Relaxed crystal structures

MoNi3As3 (Pbcm), relaxed in r2SCAN+rVV10:
{"group": "Pbcm", "cell": {"a": 3.881, "b": 6.33, "c": 16.303}, "sites": [["Mo", "4c", 0.1775, 0.25, 0], ["Ni", "4d", 0.318, 0.582, 0.25], ["Ni", "8e", 0.2022, 0.2337, 0.1615], ["As", "4d", 0.1867, 0.9206, 0.25], ["As", "8e", 0.2916, 0.5822, 0.0907]]}

MoNi3As3 (Pnma), relaxed in r2SCAN+rVV10:
{"group": "Pnma", "cell": {"a": 11.797, "b": 3.4, "c": 9.665}, "sites": [["Mo", "4c", 0.016, 0.25, 0.1438], ["Ni", "4c", 0.2606, 0.25, 0.5855], ["Ni", "4c", 0.0779, 0.25, 0.439], ["Ni", "4c", 0.2758, 0.25, 0.3121], ["As", "4c", 0.3701, 0.25, 0.7829], ["As", "4c", 0.1362, 0.25, 0.9353], ["As", "4c", 0.3844, 0.25, 0.1125]]}

MoNi3As3 (P63mc), relaxed in r2SCAN+rVV10:
{"group": "P6_3mc", "cell": {"a": 3.539, "c": 18.62}, "sites": [["Mo", "2b", "1/3", "2/3", 0], ["As", "2a", 0, 0, 0.089], ["Ni", "2b", "1/3", "2/3", 0.1464], ["Ni", "2a", 0, 0, 0.2215], ["As", "2b", "1/3", "2/3", 0.2758], ["Ni", "2b", "1/3", "2/3", 0.8483], ["As", "2a", 0, 0, 0.4192]]}

MoNi3As3 (C2/m), relaxed in r2SCAN+rVV10:
{"group": "C2/m", "cell": {"a": 18.5, "b": 3.292, "c": 6.791, "beta": 109.19}, "sites": [["As", "2a", 0, 0, 0], ["As", "2c", 0, 0, 0.5], ["As", "4i", 0.6525, 0, 0.3796], ["As", "4i", 0.1816, 0, 0.8839], ["Ni", "4i", 0.6032, 0, 0.6558], ["Ni", "4i", 0.6047, 0, 0.024], ["Ni", "4i", 0.5204, 0, 0.2661], ["Mo", "4i", 0.7622, 0, 0.7114]]}

MoNi3As3 (C2/m), relaxed in r2SCAN+rVV10:
{"group": "C2/m", "cell": {"a": 87.29, "b": 3.348, "c": 6.671, "beta": 93.62}, "sites": [["As", "2a", 0, 0, 0], ["As", "2c", 0, 0, 0.5], ["Ni", "4i", 0.5047, 0, 0.2538], ["Ni", "4i", 0.5209, 0, 0.5794], ["Ni", "4i", 0.5209, 0, 0.9548], ["As", "4i", 0.5323, 0, 0.2766], ["As", "4i", 0.0337, 0, 0.7775], ["Ni", "4i", 0.045, 0, 0.0993], ["Ni", "4i", 0.045, 0, 0.4746], ["Ni", "4i", 0.0611, 0, 0.8001], ["As", "4i", 0.5659, 0, 0.054], ["As", "4i", 0.566, 0, 0.5545], ["Ni", "4i", 0.0706, 0, 0.3081], ["Ni", "4i", 0.0867, 0, 0.6336], ["Ni", "4i", 0.0867, 0, 1.0094], ["As", "4i", 0.0982, 0, 0.3309], ["As", "4i", 0.5995, 0, 0.8321], ["Ni", "4i", 0.6109, 0, 0.1528], ["Ni", "4i", 0.6109, 0, 0.5292], ["Ni", "4i", 0.627, 0, 0.8552], ["As", "4i", 0.1321, 0, 0.1044], ["As", "4i", 0.1322, 0, 0.6139], ["Ni", "4i", 0.6361, 0, 0.3623], ["Ni", "4i", 0.6525, 0, 0.6929], ["Ni", "4i", 0.6525, 0, 0.0577], ["As", "4i", 0.6628, 0, 0.3782], ["As", "4i", 0.1679, 0, 0.8687], ["Mo", "4i", 0.6841, 0, 0.6411], ["Mo", "4i", 0.1815, 0, 0.2599], ["As", "4i", 0.6952, 0, 0.0239], ["As", "4i", 0.2036, 0, 0.5279], ["Mo", "4i", 0.717, 0, 0.7877], ["Mo", "4i", 0.2159, 0, 0.1559], ["As", "4i", 0.7291, 0, 0.4141], ["As", "4i", 0.2374, 0, 0.9211], ["Mo", "4i", 0.7506, 0, 0.6869]]}

Ni3As2 (Cmcm), relaxed in r2SCAN+rVV10:
{"group": "Cmcm", "cell": {"a": 3.348, "b": 11.388, "c": 6.785}, "sites": [["As", "4a", 0, 0, 0], ["As", "4c", 0, 0.7443, 0.25], ["Ni", "4c", 0, 0.5355, 0.25], ["Ni", "8f", 0, 0.6592, 0.5619]]}

MoNi3As3 (Pmm2), relaxed in r2SCAN+rVV10:
{"group": "Pmm2", "cell": {"a": 6.733, "b": 3.354, "c": 42.847}, "sites": [["Mo", "1b", 0, 0.5, 0.0223], ["Mo", "1d", 0.5, 0.5, 0.0223], ["Mo", "1a", 0, 0, 0.0884], ["Mo", "1c", 0.5, 0, 0.0888], ["Mo", "1b", 0, 0.5, 0.1552], ["Mo", "1d", 0.5, 0.5, 0.1554], ["Mo", "1a", 0, 0, 0.2225], ["Mo", "1c", 0.5, 0, 0.2226], ["Mo", "1b", 0, 0.5, 0.2881], ["Mo", "1d", 0.5, 0.5, 0.2873], ["As", "2e", 0.2399, 0, -0.001], ["As", "2f", 0.2523, 0.5, 0.0666], ["As", "2e", 0.2497, 0, 0.1333], ["As", "2f", 0.2494, 0.5, 0.2002], ["As", "2e", 0.2505, 0, 0.2672], ["As", "2f", 0.2547, 0.5, 0.3338], ["As", "2e", 0.2496, 0, 0.464], ["As", "2f", 0.25, 0.5, 0.5972], ["As", "2e", 0.25, 0, 0.7304], ["As", "2f", 0.2477, 0.5, 0.8632], ["Ni", "1a", 0, 0, 0.3401], ["Ni", "2e", 0.3118, 0, 0.3734], ["As", "1a", 0, 0, 0.396], ["As", "1d", 0.5, 0.5, 0.3984], ["Ni", "2f", 0.1875, 0.5, 0.4221], ["Ni", "1d", 0.5, 0.5, 0.4546], ["Ni", "1b", 0, 0.5, 0.4737], ["Ni", "2f", 0.3121, 0.5, 0.5063], ["As", "1b", 0, 0.5, 0.5292], ["As", "1c", 0.5, 0, 0.5321], ["Ni", "2e", 0.1882, 0, 0.5549], ["Ni", "1c", 0.5, 0, 0.5877], ["Ni", "1a", 0, 0, 0.6067], ["Ni", "2e", 0.3121, 0, 0.6396], ["As", "1a", 0, 0, 0.6624], ["As", "1d", 0.5, 0.5, 0.6653], ["Ni", "2f", 0.188, 0.5, 0.6881], ["Ni", "1d", 0.5, 0.5, 0.721], ["Ni", "1b", 0, 0.5, 0.74], ["Ni", "2f", 0.3122, 0.5, 0.7729], ["As", "1b", 0, 0.5, 0.7955], ["As", "1c", 0.5, 0, 0.7986], ["Ni", "2e", 0.1877, 0, 0.8214], ["Ni", "1c", 0.5, 0, 0.8546], ["Ni", "1a", 0, 0, 0.8737], ["Ni", "2e", 0.3079, 0, 0.9063], ["As", "1a", 0, 0, 0.9302], ["As", "1d", 0.5, 0.5, 0.9285], ["Ni", "2f", 0.1915, 0.5, 0.9568], ["Ni", "1c", 0.5, 0, 0.9661]]}

Ni3As2 (Imm2), relaxed in r2SCAN+rVV10:
{"group": "Imm2", "cell": {"a": 6.813, "b": 3.395, "c": 11.452}, "sites": [["As", "4c", 0.2554, 0, 0], ["Ni", "2b", 0, 0.5, 0.0342], ["Ni", "4c", 0.1919, 0, 0.6522], ["As", "2b", 0, 0.5, 0.243], ["As", "2b", 0, 0.5, 0.7324], ["Ni", "4c", 0.1923, 0, 0.3352], ["Ni", "2a", 0, 0, 0.8679]]}

MoNi3As3 (Pmmn), relaxed in r2SCAN+rVV10:
{"group": "Pmmn", "origin": 2, "cell": {"a": 6.883, "b": 3.361, "c": 8.361}, "sites": [["Mo", "2b", 0.25, 0.75, 0.9438], ["As", "4f", -0.0009, 0.25, 0.8259], ["Ni", "4f", 0.5664, 0.25, 0.3738], ["Ni", "2a", 0.25, 0.25, 0.2113], ["As", "2a", 0.25, 0.25, 0.4922]]}

MoNi3As3 (Cm), relaxed in r2SCAN+rVV10:
{"group": "Cm", "cell": {"a": 86.017, "b": 3.338, "c": 6.762, "beta": 92.25}, "sites": [["Mo", "2a", 0.5112, 0, 0.006], ["Mo", "2a", 0.5107, 0, 0.5058], ["Mo", "2a", 0.5439, 0, 0.2722], ["Mo", "2a", 0.5439, 0, 0.7725], ["Mo", "2a", 0.5774, 0, 0.039], ["Mo", "2a", 0.5774, 0, 0.5394], ["Mo", "2a", 0.6108, 0, 0.3059], ["Mo", "2a", 0.6108, 0, 0.8063], ["Mo", "2a", 0.6438, 0, 0.0752], ["Mo", "2a", 0.6438, 0, 0.5699], ["As", "2a", 0.0332, 0, 0.0171], ["As", "2a", 0.0331, 0, 0.5169], ["As", "2a", 0.0664, 0, 0.284], ["As", "2a", 0.0664, 0, 0.7834], ["As", "2a", 0.0998, 0, 0.0502], ["As", "2a", 0.0998, 0, 0.5509], ["As", "2a", 0.1331, 0, 0.3172], ["As", "2a", 0.1333, 0, 0.8173], ["As", "2a", 0.167, 0, 0.089], ["As", "2a", 0.167, 0, 0.5792], ["Ni", "2a", 0.6702, 0, 0.3357], ["Ni", "2a", 0.6869, 0, 0.6569], ["Ni", "2a", 0.6869, 0, 0.0308], ["As", "2a", 0.6985, 0, 0.3496], ["As", "2a", 0.1997, 0, 0.8503], ["Ni", "2a", 0.2115, 0, 0.1695], ["Ni", "2a", 0.2115, 0, 0.5429], ["Ni", "2a", 0.2276, 0, 0.8643], ["As", "2a", 0.7324, 0, 0.1169], ["As", "2a", 0.7324, 0, 0.6166], ["Ni", "2a", 0.2373, 0, 0.3691], ["Ni", "2a", 0.2535, 0, 0.6895], ["Ni", "2a", 0.2535, 0, 0.065], ["As", "2a", 0.2649, 0, 0.383], ["As", "2a", 0.7664, 0, 0.8837], ["Ni", "2a", 0.7778, 0, 0.2015], ["Ni", "2a", 0.7778, 0, 0.5773], ["Ni", "2a", 0.7941, 0, 0.8976], ["As", "2a", 0.2989, 0, 0.1501], ["As", "2a", 0.2989, 0, 0.6499], ["Ni", "2a", 0.8037, 0, 0.4024], ["Ni", "2a", 0.82, 0, 0.7225], ["Ni", "2a", 0.82, 0, 0.0985], ["As", "2a", 0.8314, 0, 0.4162], ["As", "2a", 0.3329, 0, 0.917], ["Ni", "2a", 0.3443, 0, 0.2346], ["Ni", "2a", 0.3443, 0, 0.6107], ["Ni", "2a", 0.3606, 0, 0.9309], ["As", "2a", 0.8654, 0, 0.1833], ["As", "2a", 0.8654, 0, 0.6832], ["Ni", "2a", 0.3701, 0, 0.4356], ["Ni", "2a", 0.3865, 0, 0.7559], ["Ni", "2a", 0.3865, 0, 0.1317], ["As", "2a", 0.3978, 0, 0.4494], ["As", "2a", 0.8994, 0, 0.9503], ["Ni", "2a", 0.9107, 0, 0.2681], ["Ni", "2a", 0.9107, 0, 0.6438], ["Ni", "2a", 0.9273, 0, 0.9642], ["As", "2a", 0.4315, 0, 0.2188], ["As", "2a", 0.4315, 0, 0.7139], ["Ni", "2a", 0.9368, 0, 0.469], ["Ni", "2a", 0.953, 0, 0.7845], ["Ni", "2a", 0.953, 0, 0.1696], ["As", "2a", 0.9649, 0, 0.483], ["As", "2a", 0.4641, 0, 0.9826], ["Ni", "2a", 0.4782, 0, 0.2983], ["Ni", "2a", 0.4782, 0, 0.681], ["Ni", "2a", 0.9827, 0, 0.9918], ["As", "2a", 0.9993, 0, 0.2576], ["As", "2a", 0.9993, 0, 0.7426]]}

MoNi3As3 (Amm2), relaxed in r2SCAN+rVV10:
{"group": "Amm2", "cell": {"a": 6.756, "b": 3.35, "c": 86.549}, "sites": [["As", "4c", 0.2558, 0, 0.5], ["Ni", "2a", 0, 0, 0.0024], ["Ni", "4c", 0.31, 0, 0.0196], ["As", "2a", 0, 0, 0.0305], ["As", "2b", 0.5, 0, 0.5319], ["Ni", "4c", 0.1876, 0, 0.5435], ["Ni", "2b", 0.5, 0, 0.5596], ["As", "4c", 0.2494, 0, 0.0643], ["Ni", "2a", 0, 0, 0.569], ["Ni", "4c", 0.3121, 0, 0.5852], ["As", "2a", 0, 0, 0.5965], ["As", "2b", 0.5, 0, 0.098], ["Ni", "4c", 0.1881, 0, 0.1092], ["Ni", "2b", 0.5, 0, 0.1255], ["As", "4c", 0.2499, 0, 0.6302], ["Ni", "2a", 0, 0, 0.1349], ["Ni", "4c", 0.312, 0, 0.1511], ["As", "2a", 0, 0, 0.1624], ["As", "2b", 0.5, 0, 0.6639], ["Ni", "4c", 0.188, 0, 0.6751], ["Ni", "2b", 0.5, 0, 0.6914], ["As", "4c", 0.25, 0, 0.1961], ["Ni", "2a", 0, 0, 0.7008], ["Ni", "4c", 0.3119, 0, 0.717], ["As", "2a", 0, 0, 0.7283], ["As", "2b", 0.5, 0, 0.2297], ["Ni", "4c", 0.1879, 0, 0.241], ["Ni", "2b", 0.5, 0, 0.2572], ["As", "4c", 0.2502, 0, 0.7619], ["Ni", "2a", 0, 0, 0.2666], ["Ni", "4c", 0.3124, 0, 0.2827], ["As", "2a", 0, 0, 0.2943], ["As", "2b", 0.5, 0, 0.7956], ["Ni", "4c", 0.1883, 0, 0.8068], ["Ni", "2b", 0.5, 0, 0.8233], ["As", "4c", 0.2449, 0, 0.3263], ["Mo", "2a", 0, 0, 0.3496], ["Mo", "2b", 0.5, 0, 0.349], ["As", "4c", 0.2508, 0, 0.8591], ["Mo", "2a", 0, 0, 0.8809], ["Mo", "2b", 0.5, 0, 0.8811], ["As", "4c", 0.2479, 0, 0.3922], ["Mo", "4c", 0.2609, 0, 0.9139], ["As", "2a", 0, 0, 0.9339], ["As", "2b", 0.5, 0, 0.4249], ["Mo", "4c", 0.2387, 0, 0.4448], ["As", "4c", 0.2564, 0, 0.9665], ["Mo", "2a", 0, 0, 0.477], ["Mo", "2b", 0.5, 0, 0.4772]]}

MoNi3As3 (P1), relaxed in r2SCAN+rVV10:
{"group": "P1", "cell": {"a": 6.731, "b": 6.799, "c": 17.174, "alpha": 84.33, "beta": 84.36, "gamma": 90}, "sites": [["As", "1a", 0.25, 0, 0], ["As", "1a", 0.7511, 0.0016, -0.0005], ["As", "1a", 0.25, 0.5159, 0.0001], ["As", "1a", 0.7511, 0.5145, -0.0004], ["Mo", "1a", 0.9852, 0.2431, 0.059], ["Mo", "1a", 0.4861, 0.243, 0.0595], ["Mo", "1a", 0.9857, 0.7439, 0.0568], ["Mo", "1a", 0.4867, 0.7437, 0.0571], ["As", "1a", 0.2085, 0.2155, 0.1694], ["As", "1a", 0.7074, 0.2154, 0.1697], ["As", "1a", 0.2085, 0.7156, 0.1696], ["As", "1a", 0.7074, 0.7155, 0.1696], ["Mo", "1a", 0.9451, 0.9536, 0.2204], ["Mo", "1a", 0.4458, 0.9538, 0.2186], ["Mo", "1a", 0.9452, 0.4521, 0.2198], ["Mo", "1a", 0.4458, 0.4527, 0.2184], ["As", "1a", 0.1671, 0.9239, 0.3356], ["As", "1a", 0.6655, 0.9239, 0.3356], ["As", "1a", 0.1681, 0.424, 0.3355], ["As", "1a", 0.6646, 0.424, 0.3356], ["Ni", "1a", 0.9123, 0.1717, 0.3517], ["Ni", "1a", 0.9123, 0.6683, 0.3516], ["Ni", "1a", 0.1972, 0.1482, 0.4353], ["Ni", "1a", 0.5856, 0.1482, 0.4353], ["Ni", "1a", 0.1972, 0.6498, 0.4353], ["Ni", "1a", 0.5856, 0.6498, 0.4353], ["As", "1a", 0.8759, 0.1363, 0.4972], ["As", "1a", 0.8759, 0.6305, 0.4973], ["As", "1a", 0.3779, 0.8857, 0.4889], ["As", "1a", 0.3785, 0.386, 0.487], ["Ni", "1a", 0.0548, 0.8674, 0.5611], ["Ni", "1a", 0.6648, 0.8674, 0.5611], ["Ni", "1a", 0.0502, 0.3663, 0.5657], ["Ni", "1a", 0.6674, 0.3663, 0.5658], ["Ni", "1a", 0.3555, 0.1184, 0.5788], ["Ni", "1a", 0.3555, 0.6079, 0.5788], ["As", "1a", 0.0726, 0.0936, 0.667], ["As", "1a", 0.5945, 0.0939, 0.6671], ["As", "1a", 0.0727, 0.5884, 0.667], ["As", "1a", 0.5944, 0.5879, 0.6671], ["Ni", "1a", 0.8278, 0.8357, 0.6882], ["Ni", "1a", 0.3303, 0.8367, 0.6845], ["Ni", "1a", 0.8082, 0.1221, 0.7712], ["Ni", "1a", 0.3089, 0.1226, 0.7637], ["Ni", "1a", 0.8081, 0.5078, 0.7713], ["Ni", "1a", 0.3089, 0.511, 0.7637], ["As", "1a", 0.7928, 0.8002, 0.8302], ["As", "1a", 0.2941, 0.8011, 0.8264], ["As", "1a", 0.0491, 0.3023, 0.8218], ["As", "1a", 0.541, 0.3025, 0.8211], ["Ni", "1a", 0.0296, 0.9741, 0.8946], ["Ni", "1a", 0.5242, 0.9739, 0.8948], ["Ni", "1a", 0.0295, 0.5944, 0.8947], ["Ni", "1a", 0.5243, 0.5946, 0.8949], ["Ni", "1a", 0.7708, 0.2794, 0.9146], ["Ni", "1a", 0.2723, 0.2788, 0.9167]]}

MoNi3As3 (Pbam), relaxed in r2SCAN+rVV10:
{"group": "Pbam", "cell": {"a": 10.073, "b": 11.566, "c": 3.393}, "sites": [["Mo", "4g", 0.0653, 0.2446, 0], ["Ni", "4g", 0.1925, 0.8727, 0], ["Ni", "4h", 0.0737, 0.5934, 0.5], ["Ni", "4h", 0.1829, 0.0551, 0.5], ["As", "4g", 0.198, 0.6697, 0], ["As", "4h", 0.0363, 0.8911, 0.5], ["As", "4h", 0.1474, 0.4047, 0.5]]}

MoNi3As3 (Pbam), relaxed in r2SCAN:
{"group": "Pbam", "cell": {"a": 10.086, "b": 11.61, "c": 3.411}, "sites": [["Mo", "4g", 0.065, 0.2446, 0], ["Ni", "4g", 0.1927, 0.872, 0], ["Ni", "4h", 0.0742, 0.5932, 0.5], ["Ni", "4h", 0.1827, 0.0546, 0.5], ["As", "4g", 0.1983, 0.6693, 0], ["As", "4h", 0.0364, 0.8907, 0.5], ["As", "4h", 0.1472, 0.4043, 0.5]]}
